Relaxed structures: Cd3Ti on amorphous ZrO2

The learned potential PET-MAD made the oxide and the electrode by melting and quenching. DFT then relaxed the atoms toward forces of 0.1 eV/Å.

A periodic stack of oxide and electrode (Cd44O84Ti15Zr42), relaxed in r2SCAN:
185
Lattice="10.5 0 0 0 10.5 0 0 0 27.2431" pbc="T T T"
Zr 7.078 8.48 0.059
Zr 4.554 0.032 0.25
Zr 8.402 1.892 0.381
Zr 4.127 3.425 0.683
O 7.506 0.044 0.816
O 7.979 3.904 1.004
O 6.439 6.669 1.108
O 0.26 5.005 1.193
Zr 10.157 6.918 1.214
O 5.342 8.947 1.246
O 2.73 10.348 1.214
O 10.25 2.521 1.299
O 2.308 2.686 1.261
O 8.594 8.354 1.541
O 5.08 1.622 1.637
O 2.938 7.443 1.592
O 0.354 0.022 1.895
O 4.41 4.871 2.048
Zr 4.749 7.149 2.253
Zr 8.831 10.101 2.463
O 8.212 1.713 2.583
Zr 9.268 3.964 2.656
Zr 2.128 8.994 2.668
Zr 1.399 1.789 2.788
O 0.453 7.897 2.848
O 9.203 6.037 2.961
Zr 6.17 1.342 3.408
O 3.944 8.643 3.615
O 7.1 9.981 3.631
O 0.344 3.2 3.73
O 2.998 2.754 3.93
O 6.16 3.276 3.929
O 1.947 0.111 4.031
Zr 4.298 4.351 4.04
O 5.519 6.279 4.076
O 9.597 9.619 4.437
O 2.875 5.644 4.454
Zr 9.839 7.251 4.493
O 8.633 3.984 4.665
O 4.685 0.821 4.812
O 8.009 7.618 5.346
O 1.303 8.176 5.365
Zr 4.101 9.465 5.439
O 7.304 1.348 5.488
O 0.2 5.759 5.495
Zr 7.775 9.87 5.598
O 0.844 1.701 5.84
Zr 10.469 3.675 5.835
Zr 3.02 2.003 5.891
Zr 7.131 3.339 5.861
Zr 6.081 6.932 5.851
Zr 0.708 10.161 5.928
O 4.606 3.45 5.991
Zr 2.203 6.409 6.091
O 4.037 7.447 6.179
O 5.987 9.086 6.164
O 1.985 3.945 6.548
O 2.787 10.497 6.547
O 6.295 5.146 6.692
O 9.343 9.986 6.946
O 8.887 3.373 7.104
Ti 4.706 4.159 7.774
Ti 1.81 3.862 8.496
Cd 0.467 6.375 8.613
Cd 1.837 8.851 8.618
Ti 9.574 9.356 8.687
Ti 9.621 3.65 8.87
Cd 6.6 2.623 9.109
Cd 3.379 6.475 9.189
Cd 0.973 1.024 9.349
Cd 3.742 1.83 9.346
Cd 8.367 6.593 9.277
Cd 5.879 5.513 10.084
Cd 8.657 1.132 10.322
Cd 7.235 9.108 10.279
Cd 3.036 9.574 11.003
Cd 0.002 8.177 11.075
Ti 8.101 4.053 11.167
Cd 3.006 4.326 11.169
Ti 10.415 5.347 11.307
Ti 0.376 2.875 11.408
Cd 5.585 2.641 11.847
Cd 5.162 7.682 11.854
Ti 8.149 6.728 12.096
Ti 0.336 0.215 12.211
Ti 2.795 1.571 12.182
Cd 2.419 7.036 12.351
Cd 5.427 10.439 12.515
Cd 8.196 9.428 12.995
Cd 6.03 5.194 13.115
Cd 8.627 1.869 13.182
Cd 1.242 4.7 13.672
Ti 8.889 4.701 13.741
Ti 10.433 7.413 13.794
Ti 2.099 9.548 13.99
Cd 3.78 3.783 14.117
Ti 1.266 1.913 14.238
Cd 4.079 1.035 14.844
Cd 4.89 8.38 14.768
Cd 6.496 2.857 14.935
Cd 7.641 7.15 14.941
Cd 9.918 10.318 15.036
Ti 2.482 6.783 15.311
Cd 6.902 10.465 15.382
Cd 5.189 5.721 15.841
Cd 9.439 2.63 15.941
Cd 10.473 5.506 16.127
Cd 0.51 8.308 16.668
Cd 2.424 3.954 16.79
Cd 3.138 9.322 16.794
Cd 1.29 1.058 16.895
Cd 7.794 4.764 16.94
Cd 7.067 1.684 17.84
Cd 8.888 9.975 17.912
Cd 3.844 1.444 18.017
Cd 3.308 6.65 18.037
Cd 5.243 3.902 18.285
Cd 9.166 7.053 18.489
Cd 5.469 9.473 18.479
Cd 6.351 6.762 18.58
O 2.831 6.515 20.302
O 1.292 3.653 20.502
O 8.849 2.518 20.7
O 5.619 3.871 20.685
O 10.144 6.598 20.68
O 4.372 9.598 20.671
Zr 8.375 0.285 20.933
O 8.187 8.871 21.04
Zr 1.247 5.506 21.146
O 10.448 0.438 21.334
Zr 4.04 7.722 21.367
O 6.599 1.182 21.465
Zr 7.302 3.486 21.64
Zr 0.093 2.622 21.734
O 3.607 2.149 21.865
Zr 4.731 0.513 22.041
Zr 8.832 7.255 22.075
Zr 4.188 4.041 22.163
O 5.057 6.191 22.224
O 7.802 5.369 22.293
O 2.458 8.306 22.521
O 0.031 4.504 22.568
O 2.562 5.23 22.758
Zr 0.971 9.945 22.78
O 10.241 8.4 23.036
O 5.918 3.744 23.231
O 4.996 9.067 23.185
O 8.808 2.766 23.317
O 7.189 7.867 23.311
O 2.881 0.042 23.403
O 8.366 0.153 23.412
O 0.783 1.636 23.492
Zr 6.324 6.185 23.902
O 5.359 1.053 23.997
O 9.248 6.479 24.12
O 3.65 3.482 24.296
Zr 9.425 4.489 24.325
Zr 6.794 9.672 24.269
Zr 3.383 8.575 24.47
Zr 9.508 1.226 24.735
Zr 2.948 1.592 24.713
O 4.258 6.699 24.674
Zr 2.615 5.438 24.85
O 0.437 9.96 24.848
O 7.411 4.607 25.022
O 1.755 7.367 24.952
Zr 5.943 2.772 25.063
Zr 10.086 7.955 25.201
O 0.723 4.83 25.318
O 8.311 8.994 25.601
O 7.457 1.658 25.721
O 6.538 6.965 25.813
O 9.604 3.064 25.949
O 5.713 9.603 26.012
O 3.033 10.007 25.964
O 1.548 1.765 26.112
O 4.379 1.839 26.317
O 9.725 0.615 26.725
O 5.63 4.049 26.695
O 2.829 4.47 26.706
O 8.992 6.53 26.815
Zr 7.21 5.381 27.002
Zr 1.085 10.344 27.019
Zr 0.886 3.61 27.082
O 0.473 8.387 27.137

A periodic stack of oxide and electrode (Cd44O84Ti15Zr42), relaxed in r2SCAN:
185
Lattice="10.5 0 0 0 10.5 0 0 0 26.7349" pbc="T T T"
Zr 1.457 5.499 0.071
O 0.092 0.817 0.183
Zr 7.283 2.664 0.276
Zr 1.525 2.329 0.576
O 5.464 1.78 0.712
O 4.438 6.816 0.714
O 7.95 0.76 0.871
O 5.895 4.348 0.965
O 1.974 7.301 1.167
O 6.314 9.085 1.259
O 10.341 6.074 1.448
O 7.543 6.659 1.501
O 1.965 4.192 1.666
O 9.067 9.025 1.653
O 3.085 1.401 1.761
Zr 4.215 3.573 1.765
Zr 8.723 5.049 2.03
Zr 4.983 0.219 2.055
Zr 9.612 0.605 2.055
O 8.474 2.959 2.094
O 3.654 9.083 2.092
Zr 0.316 7.854 2.445
O 0.618 1.942 2.492
O 0.772 9.832 2.825
Zr 3.689 7.202 2.909
Zr 7.285 8.249 2.864
O 5.208 2.43 3.081
O 3.713 5.138 3.131
O 5.681 7.012 3.399
O 6.511 10.176 3.404
Zr 2.091 0.861 3.52
O 10.103 4.37 3.676
O 1.666 6.897 3.746
O 9.231 7.433 3.75
O 7.482 4.732 3.805
O 8.848 0.884 3.936
Zr 1.652 4.571 3.871
O 4.02 0.355 4.091
O 2.642 2.82 4.209
Zr 8.631 2.925 4.299
O 3.652 8.105 4.949
Zr 4.713 2.694 5.008
Zr 6.402 5.888 4.991
O 7.168 8.305 4.999
Zr 7.194 0.07 5.225
O 6.844 2.098 5.244
O 1.71 0.218 5.505
O 5.185 4.53 5.681
O 2.033 5.226 5.726
O 9.887 2.422 5.816
Zr 8.966 7.738 5.808
Zr 2.18 7.169 6
Zr 3.772 10.038 6.076
O 8.016 6.032 6.197
O 0.4 7.91 6.16
O 8.906 9.878 6.204
Zr 10.459 0.664 6.354
O 3.961 1.57 6.428
O 5.815 10.125 6.673
O 2.775 8.786 7.419
Cd 5.152 4.316 8.413
Cd 7.774 5.594 8.517
Cd 3.502 1.928 8.608
Ti 5.742 10.231 8.626
Cd 2.314 4.872 8.856
Cd 5.341 7.184 8.856
Cd 0.083 6.887 9.03
Ti 3.327 9.402 9.149
Cd 10.072 1.157 9.253
Cd 10.005 4.071 9.606
Cd 7.203 2.864 9.863
Cd 8.079 8.267 9.927
Ti 4.853 1.12 10.935
Cd 3.128 6.874 10.926
Cd 1.892 1.933 11.117
Ti 5.466 8.951 11.097
Ti 7.481 0.418 11.359
Cd 4.219 4.009 11.384
Cd 10.453 7.484 11.839
Cd 10.284 10.278 11.775
Ti 9.495 2.563 11.937
Cd 6.015 6.198 11.89
Cd 1.201 4.664 12.073
Cd 8.61 5.24 12.216
Cd 2.865 9.732 12.151
Ti 6.672 2.719 12.747
Ti 7.822 8.479 12.99
Ti 5.779 0.095 13.353
Cd 3.845 2.276 13.712
Cd 2.204 7.125 13.7
Ti 8.554 0.797 13.847
Cd 0.947 1.476 13.976
Cd 4.935 7.958 14.031
Cd 4.727 4.917 14.316
Cd 0.122 9.103 14.354
Cd 9.992 6.251 14.584
Cd 9.123 3.391 14.868
Cd 1.82 4.191 15.046
Cd 3.272 10.24 15.005
Cd 7.149 6.386 15.066
Cd 7.168 9.344 15.602
Cd 6.553 1.922 15.659
Ti 9.837 0.599 16.329
Cd 3.364 6.618 16.267
Cd 2.053 1.749 16.759
Cd 9.293 8.189 17.017
Cd 1.553 8.892 16.997
Cd 5.565 4.793 17.164
Cd 0.544 5.966 17.306
Cd 4.84 8.864 17.33
Cd 8.354 5.075 17.357
Cd 4.694 2.018 17.783
Cd 10.373 3.066 17.945
Ti 2.793 4.399 17.916
Cd 7.774 0.377 18.036
Ti 0.343 0.325 18.826
Ti 2.934 6.906 19.141
Cd 3.078 10.24 19.111
Ti 2.527 2.522 19.749
O 6.581 3.309 19.936
O 2.664 4.779 19.935
O 6.743 10.18 19.954
O 4.681 6.681 20.116
O 1.194 7.234 20.221
Zr 4.751 4.616 20.353
Zr 0.571 5.232 20.498
Zr 5.962 1.44 20.581
O 7.326 7.987 20.712
Zr 5.265 8.555 20.748
O 10.337 10.244 20.682
O 4.199 2.587 20.941
O 10.121 3.342 20.891
O 8.951 5.57 20.99
Zr 8.117 3.663 21.236
Zr 8.368 9.733 21.264
O 4.627 10.454 21.342
O 8.302 1.484 21.425
Zr 1.276 8.775 21.542
O 6.451 5.011 21.826
O 3.271 8.226 21.778
O 1.959 2.631 21.855
Zr 0.148 1.636 21.959
Zr 7.646 6.651 22.168
O 1.342 5.413 22.312
O 9.455 8.222 22.301
Zr 3.453 1.168 22.477
O 6.064 2.091 22.538
O 3.965 5.046 22.583
O 5.662 7.656 22.713
O 1.627 0.168 22.787
O 7.131 9.962 22.823
O 8.002 3.561 23.315
Zr 3.34 6.895 23.334
O 1.385 7.824 23.359
O 9.645 0.672 23.537
Zr 2.059 4.014 23.549
Zr 5.574 3.965 23.564
O 0.224 3.21 23.697
Zr 7.658 1.417 23.804
O 8.661 6.125 23.845
O 3.761 2.789 23.856
O 4.404 0.223 24.035
Zr 5.73 9.141 24.227
Zr 10.09 7.546 24.258
Zr 9.326 4.242 24.928
O 5.834 5.386 24.867
O 2.499 5.558 24.907
O 4.07 7.995 24.852
Zr 0.611 0.113 25.096
O 6.087 2.612 25.105
O 6.894 0.086 25.243
O 9.464 9.087 25.354
O 2.145 1.355 25.495
O 8.617 2.348 25.472
O 10.482 6.053 25.505
O 6.777 7.956 25.586
Zr 4.305 1.582 25.691
O 1.596 9.034 25.756
O 0.464 3.75 26.308
O 3.39 3.248 26.605
Zr 7.823 9.423 26.643
O 4.313 10.23 26.637
O 8.208 4.627 26.68
Zr 6.17 6.159 26.694
Zr 3.291 8.537 26.725

A periodic stack of oxide and electrode (Cd44O84Ti15Zr42), relaxed in r2SCAN:
185
Lattice="10.5 0 0 0 10.5 0 0 0 26.4839" pbc="T T T"
Zr 9.057 9.037 0.303
Zr 10.011 4.087 0.426
Zr 7.159 5.731 0.437
O 2.76 0.489 0.485
Zr 3.95 7.332 0.478
O 1.216 2.736 0.631
O 5.077 9.08 0.607
O 8.716 2.313 0.716
O 2.198 8.217 1.013
Zr 6.613 2.288 1.128
O 7.603 7.769 1.145
O 0.178 10.473 1.133
O 0.912 5.166 1.329
O 5.396 6.237 1.353
O 3.319 4.024 1.615
O 10.121 7.878 1.628
O 6.448 4.151 1.803
O 8.671 5.354 1.841
O 8.075 10.279 1.798
O 5.385 0.911 1.97
Zr 2.103 9.95 2.148
Zr 6.251 9.468 2.324
Zr 1.301 6.804 2.419
Zr 9.551 1.242 2.455
O 10.038 3.272 2.682
O 3.539 6.925 2.698
Zr 1.693 3.373 2.816
Zr 4.504 4.978 2.949
Zr 8.672 7.311 3.02
O 7.615 2.1 3.124
O 1.345 1.182 3.163
O 4.017 9.692 3.27
Zr 8.018 4.125 3.414
O 2.073 5.167 3.643
O 6.674 7.959 3.595
O 3.826 2.945 3.735
O 1.65 8.684 3.686
O 10.496 6.71 3.92
Zr 4.564 1.149 4.213
O 6.088 4.448 4.154
O 6.46 10.487 4.258
O 9.013 8.788 4.373
O 9.585 1.043 4.488
O 8.249 5.847 4.461
Zr 3.609 7.91 4.554
O 1.295 3.192 5.027
O 4.111 5.671 5.025
Zr 1.021 1.129 5.325
Zr 7.682 1.418 5.279
O 3.035 0.715 5.431
O 8.331 3.451 5.45
O 5.732 2.152 5.644
Zr 0.133 8.019 5.571
Zr 7.21 8.733 5.562
Zr 2.098 5.004 5.75
O 2.161 7.243 5.77
O 5.143 8.4 5.778
Zr 5.35 4.195 5.998
O 0.583 9.846 6.182
Zr 8.584 5.325 6.429
O 8.663 7.487 6.504
O 7.707 10.39 6.537
O 0.238 5.82 6.597
O 3.484 3.91 6.876
O 6.674 5.287 6.926
Cd 2.996 0.722 7.801
Cd 4.411 8.602 7.874
Cd 0.05 2.766 8.38
Ti 0.691 5.703 8.47
Ti 2.966 3.902 8.684
Cd 9.088 7.827 8.903
Cd 0.373 10.059 9.134
Cd 7.169 10.068 9.2
Cd 7.626 2.366 9.357
Cd 6.313 7.275 9.622
Cd 8.715 5.058 9.669
Cd 5.601 4.507 9.801
Cd 4.948 1.46 9.851
Cd 3.264 6.468 9.951
Ti 3.052 9.437 10.131
Ti 2.083 1.645 10.279
Cd 0.926 4.29 10.941
Ti 0.788 7.505 10.923
Cd 9.771 1.806 11.317
Cd 8.826 9.198 11.64
Cd 3.836 3.551 11.853
Cd 5.723 9.025 11.876
Ti 1.247 10.186 11.997
Cd 7.43 3.82 12.062
Cd 6.993 1.009 12.155
Cd 5.666 6.232 12.278
Cd 9.044 6.248 12.324
Ti 3.715 0.557 12.404
Ti 2.989 8.27 12.612
Ti 1.668 2.255 13.157
Cd 1.744 5.637 13.214
Ti 0.283 8.101 13.575
Cd 9.859 3.805 13.869
Cd 9.744 0.469 13.988
Cd 7.745 8.291 14.3
Cd 4.336 4.996 14.462
Cd 7.32 2.325 14.712
Cd 7.402 5.373 14.745
Cd 4.987 9.538 14.723
Ti 2.095 10.244 14.663
Cd 4.078 2.124 14.778
Cd 2.778 7.419 15.296
Cd 10.294 6.128 15.786
Cd 0.819 2.279 15.895
Cd 10.094 8.998 16.119
Cd 5.807 1.012 16.919
Cd 5.907 3.988 16.881
Cd 8.697 0.953 17.103
Cd 8.935 3.855 17.055
Cd 6.781 8.835 17.068
Cd 2.359 4.931 17.213
Cd 4.828 6.653 17.331
Ti 3.803 9.38 17.631
Cd 3.33 2.249 17.654
Cd 1.26 0.116 17.757
Ti 1.75 7.791 17.854
Ti 7.711 6.151 18.225
Ti 0.06 6.064 18.686
Cd 9.058 8.56 18.657
O 4.486 9.497 19.476
O 1.473 7.321 19.834
O 7.634 5.357 19.903
O 10.21 10.152 19.989
O 0.303 4.794 20.143
Zr 3.192 0.548 20.304
O 5.688 7.355 20.256
Zr 3.515 7.732 20.261
Zr 2.282 4.224 20.383
O 3.717 5.668 20.384
O 7.42 0.287 20.66
O 2.407 2.272 20.753
O 8.096 2.69 20.809
Zr 6.083 9.289 20.896
O 5.29 3.476 20.994
Zr 5.8 5.451 20.974
Zr 0.331 8.558 21.136
Zr 9.011 4.403 21.23
Zr 9.333 0.962 21.251
O 2.319 9.408 21.348
O 4.908 0.6 21.408
Zr 6.372 1.988 21.671
O 10.373 2.633 21.856
O 4.555 8.579 22.223
O 2.244 4.583 22.389
O 7.29 4.935 22.394
O 10.358 10.113 22.466
O 9.67 7.614 22.573
O 7.167 8.664 22.558
O 5.035 6.062 22.905
O 9.902 4.893 22.992
O 8.211 0.809 23.088
O 1.786 7.35 23.263
Zr 0.886 3.411 23.427
Zr 2.908 9.128 23.475
O 6.556 2.587 23.599
Zr 8.881 9.304 23.663
Zr 3.18 5.857 23.921
Zr 6.133 4.545 24.06
Zr 5.868 8.172 24.06
Zr 10.396 6.436 24.218
O 4.195 4.096 24.366
O 4.676 10.03 24.384
O 1.733 10.188 24.587
O 2.114 2.323 24.672
O 1.321 4.989 24.791
O 3.869 7.722 24.778
Zr 8.104 1.872 24.887
O 10.031 2.758 24.99
O 9.972 8.206 25.13
O 7.425 8.915 25.123
O 6.327 6.388 25.152
O 9.419 0.209 25.345
Zr 0.885 1.009 25.803
O 7.186 3.857 25.767
O 9.252 5.612 25.758
O 6.705 0.96 26.002
O 3.307 5.68 26.041
Zr 3.066 3.602 26.127
Zr 4.646 0.421 26.169
O 4.695 2.461 26.43
